Relaxed point defects in DyGaO3 (Pnma)

Each is one defect in a periodic cell, named by the atoms that it adds and removes. Nearby atoms may have rearranged, and its site needn't be the most stable one. Unless it was free, the lattice is the bulk crystal's, which may come from another functional.

Dy in place of one O atom (Dy17Ga16O47, charge +4, atomic moments summing to 0.8 μB), loosely relaxed in r2SCAN:
80
Lattice="0 0 10.4876 -5.5326 -7.5368 5.2438 5.5326 -7.5368 5.2438" pbc="T T T"
Dy -0.352 -1.968 2.743
O 1.129 -3.429 3.611
O -1.609 -3.483 4.229
O -0.091 -5.711 4.743
Ga 0.032 -3.805 5.24
Dy 3.091 -5.563 5.318
Dy -2.311 -5.729 5.357
O 0.191 -1.899 5.653
O -3.869 -7.257 6.162
O 1.723 -7.112 6.298
O 1.686 -4.122 6.276
O 4.33 -7.227 6.689
O -1.045 -7.142 6.871
O -1.07 -4.147 6.897
O -2.418 -9.467 7.12
O 2.95 -9.472 7.55
Dy 0.412 -5.624 7.742
Dy -0.38 -1.859 7.748
Ga -2.715 -7.533 7.838
Ga 2.817 -7.463 7.931
Dy -0.233 -9.317 8.291
O -3.072 -5.672 8.403
O 2.63 -5.571 8.431
O -4.35 -8.063 8.774
O 1.126 -10.959 8.883
O 1.187 -7.818 8.938
O 1.008 -3.318 8.868
O -1.668 -10.873 9.448
O 3.921 -7.941 9.432
O -1.643 -7.923 9.47
O -2.393 -3.446 9.585
O -0.169 -5.606 9.889
O -0.232 -13.176 9.967
Dy 2.495 -9.477 10.271
Dy -3.131 -9.411 10.408
Ga -5.451 -7.528 10.384
Ga 0.049 -11.331 10.473
Ga 0.119 -7.449 10.512
Dy -2.29 -5.776 10.537
Ga 0.111 -3.833 10.549
Dy 3.233 -5.721 10.581
O 0.235 -9.396 10.864
O -0.075 -1.913 10.948
O 1.696 -11.801 11.421
O -3.782 -7.234 11.44
O 1.791 -4.112 11.453
O 1.669 -7.054 11.567
O 4.501 -7.137 11.985
O -1.04 -11.646 12.109
O -1.007 -7.198 12.116
O -1.025 -4.203 12.071
O 2.975 -9.42 12.419
O -2.593 -9.417 12.608
Dy 0.358 -13.361 12.748
Ga 2.727 -11.289 12.972
Dy -0.359 -9.319 12.996
Ga -2.742 -11.292 13.094
Ga 2.748 -7.586 13.064
Ga -2.725 -7.522 13.086
Dy 0.38 -5.631 13.072
Ga -2.708 -3.888 13.146
Ga 2.768 -3.85 13.165
O -2.893 -5.755 13.748
O 2.568 -5.712 13.677
O -4.494 -7.91 14.022
O 1.176 -8.194 14.228
O 3.957 -7.932 14.51
O -1.531 -10.793 14.695
O -1.625 -8.028 14.775
O -0.137 -13.275 14.948
Dy 0.813 -11.439 15.221
Dy -3.459 -9.268 15.399
Ga 5.474 -7.495 15.605
Ga 0.082 -7.583 15.75
Dy 2.803 -9.082 15.91
Ga -1.257 -10.251 16.413
O 0.401 -9.485 16.464
O 1.773 -12.029 16.934
O -1.102 -11.837 17.315
Dy 0.4 -13.26 18.281

Ga in place of one O atom (Dy16Ga17O47, charge +1), loosely relaxed in r2SCAN:
80
Lattice="0 0 10.4876 -5.5326 -7.5368 5.2438 5.5326 -7.5368 5.2438" pbc="T T T"
Ga 2.749 -3.759 2.632
Dy -0.373 -1.915 2.719
O 1.112 -3.36 3.64
O -1.65 -3.406 4.197
O -0.156 -5.65 4.657
Ga 0.011 -3.778 5.23
Ga 0.021 -7.484 5.281
Dy -2.357 -5.658 5.317
Dy 3.13 -5.588 5.317
O 0.161 -1.884 5.748
O -3.848 -7.187 6.176
O 1.724 -7.035 6.267
O 1.686 -4.132 6.256
O 4.395 -7.161 6.758
O -1.119 -6.986 6.807
O -1.095 -4.141 6.832
O -2.466 -9.436 7.235
O 2.963 -9.436 7.373
Ga -2.694 -7.59 7.821
Dy 0.365 -5.603 7.774
Ga 2.769 -7.495 7.871
Ga -2.783 -3.812 7.884
Ga 2.727 -3.755 7.867
Dy -0.425 -1.911 7.898
Dy -0.349 -9.415 8.258
O -2.888 -5.79 8.409
O 2.578 -5.626 8.42
O -4.404 -8.019 8.812
O 0.995 -3.361 8.837
O 1.133 -10.976 8.858
O 1.157 -7.926 8.926
O 3.896 -7.939 9.425
O -1.687 -10.923 9.531
O -1.635 -7.973 9.507
O -1.663 -3.328 9.473
O -0.194 -13.197 9.915
O -0.138 -5.673 9.942
Dy -3.166 -9.423 10.401
Dy 2.479 -9.45 10.353
Ga -5.5 -7.536 10.42
Ga 0.05 -11.355 10.507
Ga 0.107 -7.523 10.521
Ga -0.022 -3.772 10.47
Dy -2.283 -5.792 10.575
Dy 3.186 -5.608 10.555
O 0.259 -9.446 10.967
O 0.083 -1.87 11.034
O 1.7 -11.78 11.471
O -3.822 -7.185 11.468
O 1.706 -7.09 11.531
O 1.649 -4.169 11.524
O 4.469 -7.079 12.012
O -1.016 -7.199 12.119
O -1.057 -4.203 12.089
O -1 -11.677 12.19
O -2.54 -9.429 12.543
O 2.918 -9.422 12.514
Dy 0.433 -13.383 12.808
Dy 0.401 -5.632 12.997
Dy -0.365 -9.41 13.112
Ga -2.752 -7.571 13.116
Ga 2.764 -7.541 13.085
Ga -2.718 -3.818 13.074
O -2.923 -5.709 13.634
O 2.567 -5.668 13.675
O -4.474 -7.956 14.069
O 1.114 -8.085 14.208
O 3.861 -7.945 14.635
O -1.635 -8.041 14.721
O -2.025 -10.896 14.827
Ga 0.996 -11.623 14.867
O -0.106 -13.226 14.98
Dy -3.332 -9.336 15.622
Ga 5.476 -7.539 15.637
Dy 2.489 -9.308 15.743
Ga -0.602 -10.587 16.002
O 1.816 -11.828 16.667
O 0.295 -9.143 16.699
O -1.128 -11.72 17.395
Dy 0.415 -13.189 18.201

Ga in place of one O atom (Dy16Ga17O47, charge +3), loosely relaxed in r2SCAN:
80
Lattice="0 0 10.4876 -5.5326 -7.5368 5.2438 5.5326 -7.5368 5.2438" pbc="T T T"
Ga -0.005 -0.025 0.017
Dy -0.374 -1.948 2.702
O 1.072 -3.402 3.629
O -1.714 -3.407 4.268
O -0.228 -5.655 4.752
Ga -0.018 -7.524 5.236
Dy -2.477 -5.655 5.225
Ga -0.018 -3.787 5.237
Dy 3.204 -5.654 5.27
Ga -0.017 -0.031 5.259
O 0.164 -1.954 5.827
O 1.724 -7.126 6.242
O 1.723 -4.183 6.243
O -3.871 -7.102 6.342
O 4.46 -7.132 6.835
O -1.161 -7.015 6.983
O -1.158 -4.293 6.983
O -2.57 -9.521 7.219
O 2.961 -9.421 7.355
Dy 0.693 -5.655 7.636
Ga -2.932 -7.83 7.839
Ga 2.717 -11.257 7.907
Ga 2.847 -7.549 7.866
Dy -0.374 -9.444 7.985
Dy -0.374 -1.867 7.983
Ga -1.886 -5.651 8.265
O 2.723 -5.654 8.422
O 1.093 -10.88 8.936
O -4.47 -8.01 8.909
O 1.09 -7.895 8.85
O 1.09 -3.413 8.851
O -1.737 -8.038 9.432
O -1.738 -3.273 9.431
O -1.684 -10.931 9.454
O 3.885 -7.955 9.462
O -0.475 -5.654 9.665
O -0.12 -13.191 9.959
Dy 2.37 -9.352 10.325
Dy -3.15 -9.494 10.448
Ga -0.049 -7.533 10.438
Ga -0.049 -3.775 10.44
Ga -0.005 -11.283 10.508
Dy 3.176 -5.654 10.609
O 0.181 -9.404 11.035
Dy -2.493 -5.655 10.951
O 0.18 -1.905 11.035
O 1.613 -7.075 11.458
O 1.613 -4.234 11.458
O 1.662 -11.743 11.587
O -3.918 -7.206 11.565
O -1.072 -11.714 12.081
O -1.11 -7.115 12.067
O 4.425 -7.115 12.072
O -1.109 -4.193 12.068
O 2.963 -9.325 12.461
O -2.573 -9.424 12.597
Dy 0.323 -13.193 13.015
Dy 0.376 -5.655 13.042
Ga -2.686 -11.296 13.11
Ga 2.597 -11.013 13.083
Ga 2.748 -7.506 13.086
Ga 2.747 -3.804 13.085
Dy -0.375 -9.358 13.189
Ga -2.817 -7.588 13.151
O -2.966 -5.654 13.542
O 2.579 -5.655 13.633
O 1.072 -7.906 14.116
O 1.061 -10.831 14.153
O -4.44 -7.965 14.179
O -1.648 -10.889 14.707
O 3.848 -7.916 14.697
O -1.714 -7.902 14.754
O -0.105 -13.191 15.185
Dy -3.163 -9.493 15.571
Ga -0.017 -11.277 15.746
Dy 2.383 -9.352 15.693
O 0.164 -9.354 16.316
O 1.615 -11.638 16.808
O -1.108 -11.73 17.317
Dy 0.302 -13.191 18.275

Ga in place of one O atom (Dy16Ga17O47, charge +5), loosely relaxed in r2SCAN:
80
Lattice="0 0 10.4876 -5.5326 -7.5368 5.2438 5.5326 -7.5368 5.2438" pbc="T T T"
Dy -0.394 -1.969 2.682
O 1.096 -3.393 3.606
O -1.705 -3.418 4.3
O -0.179 -5.654 4.795
Ga 0.018 -3.766 5.183
Dy -2.449 -5.656 5.28
Dy 3.172 -5.652 5.288
O 0.181 -1.944 5.769
O 1.724 -7.185 6.205
O 1.726 -4.121 6.209
O -3.93 -7.039 6.353
O 4.404 -7.179 6.782
O -1.234 -6.957 7.045
O -1.212 -4.332 7.043
O -2.507 -9.475 7.251
O 2.923 -9.447 7.348
Dy 0.769 -5.655 7.497
Ga -2.998 -7.801 7.768
Dy -0.277 -9.484 7.901
Ga 2.82 -7.582 7.854
Dy -0.277 -1.83 7.896
Ga 2.71 -11.26 7.958
O 2.768 -5.654 8.36
Ga -1.562 -5.654 8.484
O 1.052 -7.911 8.846
O -4.539 -8.006 8.863
O 1.056 -3.395 8.851
O 1.109 -10.882 8.984
O -1.665 -10.773 9.429
O 3.86 -7.948 9.446
O -2.106 -7.288 9.429
O -2.127 -4.041 9.419
O -0.128 -5.652 9.745
O -0.198 -13.193 9.949
Dy 2.389 -9.343 10.341
Dy -3.167 -9.37 10.43
Ga -0.042 -11.261 10.484
Ga 0.09 -7.46 10.512
Ga 5.502 -7.541 10.473
Ga 0.1 -3.852 10.517
Dy 3.185 -5.653 10.578
O 0.148 -9.353 10.998
O 0.147 -1.96 11
Dy -2.497 -5.655 11.087
O 1.698 -7.091 11.494
O 1.701 -4.219 11.5
O 1.604 -11.821 11.606
O -3.965 -7.223 11.617
O -1.125 -11.668 12.031
O -1.054 -7.127 12.095
O 4.433 -7.134 12.069
O -1.055 -4.18 12.093
O 3.024 -9.37 12.488
O -2.609 -9.398 12.587
Dy 0.151 -13.197 12.967
Ga 2.53 -11.042 13.009
Ga -2.71 -11.262 13.101
Ga 2.79 -7.528 13.109
Dy 0.429 -5.655 13.09
Dy -0.395 -9.337 13.166
Ga -2.823 -7.586 13.198
O -2.947 -5.654 13.538
O 2.633 -5.655 13.659
O 0.993 -10.826 14.11
O 1.096 -7.914 14.089
O -4.425 -7.965 14.222
O -1.674 -10.894 14.693
O 3.868 -8.082 14.666
O -1.706 -7.889 14.786
O -0.098 -13.189 15.169
Dy -3.142 -9.495 15.59
Ga -0.032 -11.301 15.716
Dy 2.364 -9.474 15.679
Ga 5.488 -7.591 15.724
Ga 0.022 -7.542 15.661
O 0.179 -9.358 16.262
O 1.57 -11.619 16.862
O -1.097 -11.71 17.315
Dy 0.285 -13.191 18.287
Ga -2.743 -11.317 18.356

Ga in place of one O atom (Dy16Ga17O47, charge -1), loosely relaxed in r2SCAN:
80
Lattice="0 0 10.4876 -5.5326 -7.5368 5.2438 5.5326 -7.5368 5.2438" pbc="T T T"
Dy -0.427 -1.982 2.743
O 1.104 -3.397 3.637
O -1.716 -3.383 4.231
O -0.191 -5.652 4.563
Ga 0.04 -7.474 5.235
Ga 0.04 -3.831 5.235
Ga -0.005 -0.025 5.246
Dy -2.377 -5.653 5.31
Dy 3.143 -5.652 5.303
O 0.17 -1.924 5.809
O -3.927 -7.189 6.07
O 1.738 -7.123 6.255
O 1.738 -4.181 6.255
O -0.968 -7.056 6.802
O 4.451 -7.129 6.811
O -0.968 -4.25 6.801
O -2.569 -9.428 7.271
O 2.938 -9.411 7.322
Ga -3.044 -7.696 7.816
Ga 2.7 -11.282 7.887
Ga 2.807 -7.525 7.856
Dy 0.455 -5.653 7.912
Dy -0.395 -9.302 7.954
Dy -0.396 -2.001 7.955
Ga -2.225 -5.652 8.263
O 2.673 -5.652 8.427
O 1.03 -10.823 8.804
O -4.537 -8.11 8.924
O 1.108 -7.89 8.894
O 1.108 -3.415 8.894
O -1.695 -10.911 9.442
O 3.857 -7.958 9.458
O -1.591 -8.133 9.593
O -1.59 -3.172 9.591
O -0.232 -13.189 9.874
O 0.019 -5.653 10.233
Ga -0.034 -11.268 10.418
Dy -3.147 -9.465 10.42
Dy 2.377 -9.418 10.354
Ga 0 -7.585 10.529
Ga -0.001 -3.721 10.528
Dy 3.158 -5.652 10.581
Dy -2.258 -5.654 10.852
O 0.241 -9.419 11.117
O 0.24 -1.886 11.117
O 1.606 -11.652 11.312
O 1.738 -7.166 11.514
O -3.848 -7.139 11.489
O 1.738 -4.137 11.514
O 4.445 -7.113 12.047
O -1.082 -11.712 12.054
O -1.08 -7.15 12.185
O -1.081 -4.155 12.184
O 2.963 -9.414 12.514
O -2.595 -9.431 12.567
Dy 0.344 -13.189 12.911
Dy 0.458 -5.652 12.937
Ga -2.725 -11.316 13.099
Ga 2.489 -11.147 13.055
Ga -2.831 -7.56 13.133
Ga 2.791 -7.536 13.096
Dy -0.426 -9.323 13.231
O -3.029 -5.652 13.646
O 2.621 -5.652 13.633
O -4.502 -8.018 14.049
O 1.105 -7.908 14.125
O 0.996 -10.734 14.166
O -1.675 -10.885 14.702
O -1.716 -7.922 14.72
O 3.838 -7.931 14.686
O -0.138 -13.19 15.1
Dy -3.156 -9.424 15.6
Ga -0.005 -11.281 15.733
Dy 2.386 -9.378 15.662
Ga 5.499 -7.573 15.663
O 0.17 -9.381 16.295
O 1.685 -11.703 16.731
O -1.088 -11.73 17.29
Dy 0.331 -13.19 18.238
Ga -2.742 -11.305 18.339

Ga in place of one O atom (Dy16Ga17O47, charge -3), loosely relaxed in r2SCAN:
80
Lattice="0 0 10.4876 -5.5326 -7.5368 5.2438 5.5326 -7.5368 5.2438" pbc="T T T"
Dy -0.463 -1.937 2.742
O 1.104 -3.371 3.592
O -1.707 -3.331 4.228
O -0.188 -5.655 4.544
Ga 0.085 -3.81 5.172
Dy 3.157 -5.654 5.321
Dy -2.309 -5.653 5.512
O 0.185 -1.867 5.764
O -3.906 -7.228 6.035
O 1.801 -7.192 6.167
O 1.801 -4.115 6.166
O -0.857 -7.19 6.731
O -0.855 -4.12 6.731
O 4.458 -7.139 6.835
O -2.57 -9.425 7.268
O 2.898 -9.416 7.326
Ga -3.004 -7.656 7.787
Ga 2.753 -7.508 7.836
Ga 2.752 -3.801 7.836
Ga 2.694 -11.295 7.949
Dy -0.391 -9.307 7.9
Dy -0.39 -2 7.899
Dy 0.205 -5.655 7.962
O 2.567 -5.654 8.396
Ga -2.524 -5.655 8.477
O 1.014 -10.811 8.82
O -4.553 -8.109 8.898
O 1.089 -7.905 8.902
O 1.087 -3.403 8.903
O -1.691 -10.918 9.438
O 3.82 -7.927 9.453
O -1.57 -8.168 9.566
O -1.571 -3.139 9.564
O -0.238 -13.191 9.884
O -0.007 -5.654 10.273
Ga -0.036 -11.274 10.434
Dy -3.144 -9.448 10.404
Dy 2.361 -9.409 10.366
Ga -0.029 -7.597 10.535
Ga -5.53 -7.537 10.478
Dy 3.098 -5.654 10.549
Ga -0.032 -3.711 10.535
Dy -2.316 -5.656 10.962
O 0.229 -9.42 11.128
O 0.228 -1.888 11.13
O 1.625 -11.617 11.28
O 1.726 -7.172 11.517
O 1.726 -4.135 11.517
O -3.88 -7.139 11.558
O -1.076 -11.704 12.078
O 4.434 -7.118 12.059
O -1.074 -7.197 12.213
O -1.075 -4.112 12.213
O 2.964 -9.421 12.513
O -2.636 -9.429 12.571
Dy 0.44 -5.654 12.92
Dy 0.368 -13.189 13.033
Ga 2.533 -11.189 13.034
Ga 2.796 -7.541 13.094
Dy -0.462 -9.372 13.228
Ga -2.838 -7.55 13.196
O 2.595 -5.654 13.647
O -3.047 -5.654 13.727
O 0.98 -10.737 14.141
O -4.519 -8.033 14.065
O 1.104 -7.937 14.08
O -1.713 -10.919 14.696
O -1.707 -7.98 14.716
O 3.84 -7.925 14.684
O -0.265 -13.192 15.157
Dy -3.172 -9.438 15.609
Dy 2.388 -9.396 15.648
Ga 0.003 -11.309 15.72
Ga 5.495 -7.572 15.68
Ga 0.084 -7.499 15.66
O 0.186 -9.442 16.252
O 1.653 -11.709 16.801
O -1.099 -11.729 17.301
Dy 0.329 -13.191 18.251
Ga -2.736 -11.304 18.337

Ga in place of one O atom (Dy16Ga17O47, charge +2, atomic moments summing to 0.9 μB), loosely relaxed in r2SCAN:
80
Lattice="0 0 10.4876 -5.5326 -7.5368 5.2438 5.5326 -7.5368 5.2438" pbc="T T T"
Ga 0.001 -0.025 0.017
Dy -0.383 -1.964 2.71
O 1.068 -3.421 3.632
O -1.719 -3.406 4.248
O -0.225 -5.655 4.7
Dy -2.466 -5.654 5.211
Ga -0.024 -7.508 5.251
Dy 3.209 -5.655 5.265
Ga -0.022 -3.802 5.251
Ga -0.019 -0.042 5.257
O 0.156 -1.958 5.832
O 1.745 -7.12 6.244
O 1.745 -4.189 6.244
O -3.87 -7.121 6.291
O 4.47 -7.128 6.85
O -1.071 -7.023 6.919
O -1.069 -4.286 6.92
O -2.584 -9.497 7.252
O 2.96 -9.416 7.344
Dy 0.667 -5.655 7.648
Ga 2.707 -11.251 7.895
Ga -2.943 -7.788 7.899
Ga 2.844 -7.545 7.878
Dy -0.381 -9.427 7.985
Dy -0.381 -1.884 7.984
Ga -1.992 -5.651 8.22
O 2.712 -5.654 8.436
O 1.082 -10.876 8.917
O -4.498 -8.075 8.936
O 1.098 -7.901 8.859
O 1.098 -3.408 8.861
O -1.685 -10.966 9.458
O -1.673 -8.15 9.484
O 3.87 -7.96 9.477
O -1.674 -3.159 9.485
O -0.528 -5.654 9.642
O -0.12 -13.191 9.952
Dy -3.156 -9.529 10.443
Dy 2.375 -9.381 10.352
Ga -0.056 -7.551 10.436
Ga -0.057 -3.757 10.439
Ga 0.001 -11.284 10.507
Dy 3.177 -5.654 10.606
Dy -2.49 -5.654 10.936
O 0.208 -9.415 11.061
O 0.208 -1.893 11.062
O 1.662 -11.724 11.537
O 1.61 -7.077 11.456
O 1.61 -4.233 11.456
O -3.919 -7.198 11.555
O -1.062 -11.719 12.095
O -1.11 -7.109 12.068
O 4.419 -7.118 12.066
O -1.11 -4.199 12.07
O 2.949 -9.348 12.495
O -2.573 -9.429 12.585
Dy 0.351 -13.192 12.993
Dy 0.38 -5.655 13.031
Ga -2.689 -11.301 13.121
Ga 2.586 -11.055 13.144
Ga -2.826 -7.594 13.136
Ga 2.745 -7.513 13.083
Ga 2.744 -3.797 13.082
Dy -0.383 -9.342 13.195
O -2.976 -5.654 13.534
O 2.586 -5.655 13.618
O 1.068 -7.887 14.12
O 1.033 -10.765 14.181
O -4.451 -7.97 14.159
O -1.664 -10.885 14.72
O -1.719 -7.903 14.734
O 3.847 -7.881 14.702
O -0.099 -13.191 15.163
Dy -3.158 -9.465 15.596
Ga -0.021 -11.265 15.743
Dy 2.375 -9.316 15.689
O 0.154 -9.35 16.321
O 1.613 -11.646 16.799
O -1.114 -11.728 17.31
Dy 0.298 -13.191 18.274

Ga in place of one O atom (Dy16Ga17O47, charge +4, atomic moments summing to 0.8 μB), loosely relaxed in r2SCAN:
80
Lattice="0 0 10.4876 -5.5326 -7.5368 5.2438 5.5326 -7.5368 5.2438" pbc="T T T"
Dy -0.372 -1.951 2.699
O 1.079 -3.397 3.623
O -1.714 -3.413 4.286
O -0.221 -5.654 4.772
Dy -2.481 -5.655 5.234
Ga -0.003 -3.779 5.214
Dy 3.191 -5.654 5.269
Ga -0.02 -0.026 5.264
O 0.169 -1.956 5.83
O 1.724 -7.14 6.23
O 1.723 -4.169 6.231
O -3.89 -7.063 6.368
O 4.44 -7.145 6.809
O -1.199 -6.995 7.018
O -1.196 -4.307 7.014
O -2.554 -9.522 7.205
O 2.959 -9.427 7.358
Dy 0.746 -5.655 7.601
Ga -2.957 -7.846 7.813
Ga 2.716 -11.256 7.922
Ga 2.845 -7.56 7.859
Dy -0.362 -9.437 7.981
Dy -0.362 -1.873 7.979
Ga -1.76 -5.646 8.295
O 2.755 -5.655 8.407
O 1.078 -7.88 8.844
O 1.077 -3.429 8.845
O 1.097 -10.873 8.948
O -4.481 -7.993 8.909
O -1.682 -10.889 9.439
O -1.798 -7.903 9.434
O -1.8 -3.41 9.43
O 3.891 -7.951 9.451
O -0.432 -5.654 9.686
O -0.137 -13.192 9.952
Dy 2.375 -9.335 10.312
Ga -0.016 -11.28 10.493
Dy -3.15 -9.465 10.454
Ga -0.032 -7.525 10.455
Ga -0.031 -3.784 10.455
Ga -0.016 -0.03 10.493
Dy 3.178 -5.655 10.604
O 0.17 -9.396 11.022
Dy -2.483 -5.656 10.993
O 0.168 -1.914 11.021
O 1.619 -7.076 11.459
O 1.62 -4.232 11.46
O 1.642 -11.784 11.612
O -3.92 -7.211 11.576
O -1.093 -11.701 12.054
O -1.093 -7.119 12.083
O 4.422 -7.118 12.072
O -1.093 -4.191 12.082
O 2.98 -9.321 12.445
O -2.575 -9.42 12.602
Dy 0.246 -13.192 13.003
Ga -2.688 -11.286 13.104
Ga 2.57 -10.994 13.053
Ga 2.754 -7.509 13.086
Dy 0.39 -5.655 13.054
Ga 2.754 -3.8 13.087
Dy -0.374 -9.355 13.186
Ga -2.818 -7.591 13.168
O -2.96 -5.655 13.527
O 2.591 -5.655 13.635
O 1.079 -7.912 14.11
O 1.049 -10.849 14.153
O -4.435 -7.973 14.192
O -1.643 -10.894 14.696
O 3.851 -7.96 14.681
O -1.714 -7.896 14.776
O -0.09 -13.19 15.192
Dy -3.158 -9.511 15.56
Dy 2.382 -9.382 15.697
Ga -0.002 -7.529 15.701
Ga -0.022 -11.282 15.752
O 0.169 -9.351 16.319
O 1.614 -11.635 16.818
O -1.111 -11.727 17.318
Dy 0.297 -13.191 18.271

Ga in place of one O atom (Dy16Ga17O47, charge -2, atomic moments summing to 0.8 μB), loosely relaxed in r2SCAN:
80
Lattice="0 0 10.4876 -5.5326 -7.5368 5.2438 5.5326 -7.5368 5.2438" pbc="T T T"
Dy -0.436 -1.95 2.742
O 1.114 -3.378 3.614
O -1.703 -3.347 4.23
O -0.179 -5.652 4.565
Ga 0.072 -3.807 5.201
Ga 0.003 -0.007 5.237
Dy 3.154 -5.652 5.317
Dy -2.326 -5.653 5.432
O 0.192 -1.88 5.776
O -3.908 -7.214 6.036
O 1.77 -7.156 6.211
O 1.771 -4.149 6.212
O -0.896 -7.155 6.76
O 4.461 -7.127 6.823
O -0.897 -4.151 6.761
O -2.565 -9.431 7.26
O 2.925 -9.412 7.322
Ga -3.015 -7.676 7.77
Ga 2.78 -7.514 7.842
Ga 2.78 -3.792 7.843
Ga 2.705 -11.285 7.928
Dy -0.389 -9.301 7.914
Dy 0.323 -5.653 7.926
Dy -0.389 -2.004 7.916
Ga -2.445 -5.652 8.415
O 2.603 -5.653 8.407
O 1.025 -10.814 8.809
O -4.537 -8.092 8.899
O 1.105 -7.904 8.897
O 1.106 -3.401 8.897
O -1.689 -10.911 9.439
O 3.842 -7.935 9.453
O -1.566 -8.148 9.571
O -1.566 -3.157 9.571
O -0.231 -13.189 9.879
O -0.003 -5.653 10.228
Ga -0.033 -11.268 10.423
Dy -3.134 -9.443 10.406
Dy 2.37 -9.404 10.351
Ga -0.008 -7.587 10.53
Ga -0.007 -3.719 10.529
Dy 3.131 -5.652 10.558
Dy -2.277 -5.652 10.946
O 0.239 -9.418 11.123
O 0.239 -1.887 11.123
O 1.625 -11.628 11.279
O 1.733 -7.161 11.515
O -3.858 -7.134 11.529
O 1.733 -4.143 11.516
O -1.072 -11.715 12.067
O 4.444 -7.109 12.052
O -1.064 -7.176 12.206
O -1.064 -4.129 12.206
O 2.968 -9.411 12.503
O -2.606 -9.43 12.566
Dy 0.456 -5.652 12.94
Dy 0.366 -13.19 12.973
Ga 2.518 -11.166 13.011
Ga 2.801 -7.537 13.092
Dy -0.436 -9.355 13.23
Ga -2.828 -7.557 13.171
O 2.614 -5.652 13.644
O -3.026 -5.652 13.7
O 0.996 -10.751 14.142
O -4.508 -8.027 14.053
O 1.113 -7.926 14.101
O -1.691 -10.907 14.697
O -1.703 -7.958 14.717
O 3.844 -7.931 14.683
O -0.206 -13.19 15.129
Dy -3.163 -9.437 15.596
Dy 2.399 -9.4 15.649
Ga 0.005 -11.299 15.723
Ga 5.5 -7.573 15.667
Ga 0.072 -7.498 15.687
O 0.192 -9.425 16.261
O 1.676 -11.708 16.773
O -1.089 -11.733 17.295
Dy 0.34 -13.189 18.246
Ga -2.732 -11.305 18.336

Ga in place of one Dy atom (Dy15Ga17O48, charge -2), loosely relaxed in r2SCAN:
80
Lattice="0 0 10.4876 -5.5326 -7.5368 5.2438 5.5326 -7.5368 5.2438" pbc="T T T"
Dy -0.382 -1.872 2.706
O 1.078 -3.384 3.621
O -1.645 -3.31 4.171
O -0.236 -5.652 4.657
Ga -0.01 -3.762 5.227
Ga -5.496 -7.502 5.263
Dy 3.16 -5.652 5.347
Dy -2.408 -5.652 5.38
O 0.201 -1.881 5.811
O -3.721 -7.293 6.11
O 1.651 -7.109 6.248
O 1.651 -4.194 6.248
O -1.071 -7.151 6.821
O 4.354 -7.189 6.767
O -1.071 -4.154 6.821
O -2.581 -9.427 7.309
O 2.94 -9.434 7.303
Ga 2.746 -7.54 7.85
Dy 0.316 -5.652 7.772
Ga 2.746 -3.765 7.849
Ga -2.854 -7.494 7.853
Dy -0.403 -9.407 7.957
Dy -0.403 -1.898 7.958
O -2.708 -5.653 8.393
O 2.537 -5.652 8.412
O 1.068 -10.884 8.851
O -4.379 -8.075 8.945
O 1.086 -7.951 8.881
O 1.086 -3.354 8.881
O -1.673 -10.895 9.441
O 3.867 -7.938 9.444
O -1.667 -7.958 9.461
O -1.668 -3.347 9.46
O -0.178 -13.189 9.889
O -0.158 -5.652 9.951
Dy -3.121 -9.443 10.384
Dy 2.393 -9.435 10.394
Ga 0.036 -11.338 10.504
Ga -5.506 -7.531 10.461
Ga 0 -7.541 10.486
Dy -2.382 -5.652 10.54
Ga -0.001 -3.763 10.485
Dy 3.152 -5.652 10.555
O 0.186 -9.41 11.041
O 0.186 -1.894 11.041
O 1.81 -11.548 11.354
O -3.837 -7.105 11.507
O 1.686 -7.119 11.499
O 1.686 -4.185 11.499
O -1.178 -11.652 12.009
O -1.09 -7.113 12.081
O 4.438 -7.14 12.08
O -1.09 -4.193 12.08
O -2.593 -9.408 12.547
O 2.951 -9.416 12.552
Dy 0.384 -5.653 13.008
Ga 0.121 -13.189 13.054
Ga 2.677 -11.348 13.096
Ga -2.778 -7.532 13.109
Ga 2.772 -7.537 13.097
Dy -0.382 -9.432 13.193
O -2.968 -5.652 13.699
O 2.578 -5.653 13.667
O -4.465 -7.957 14.096
O 1.079 -7.92 14.108
O 1.153 -10.767 14.189
O -1.666 -10.904 14.688
O -1.645 -7.995 14.659
O 3.861 -7.946 14.684
O -0.198 -13.189 15.281
Dy -3.14 -9.407 15.638
Dy 2.412 -9.398 15.627
Ga 0.026 -11.311 15.705
Ga -0.009 -7.543 15.715
O 0.201 -9.423 16.298
O 1.695 -11.736 16.751
O -1.095 -11.702 17.324
Dy 0.369 -13.189 18.209
Ga -2.762 -11.305 18.342
Ga 2.756 -11.31 18.352
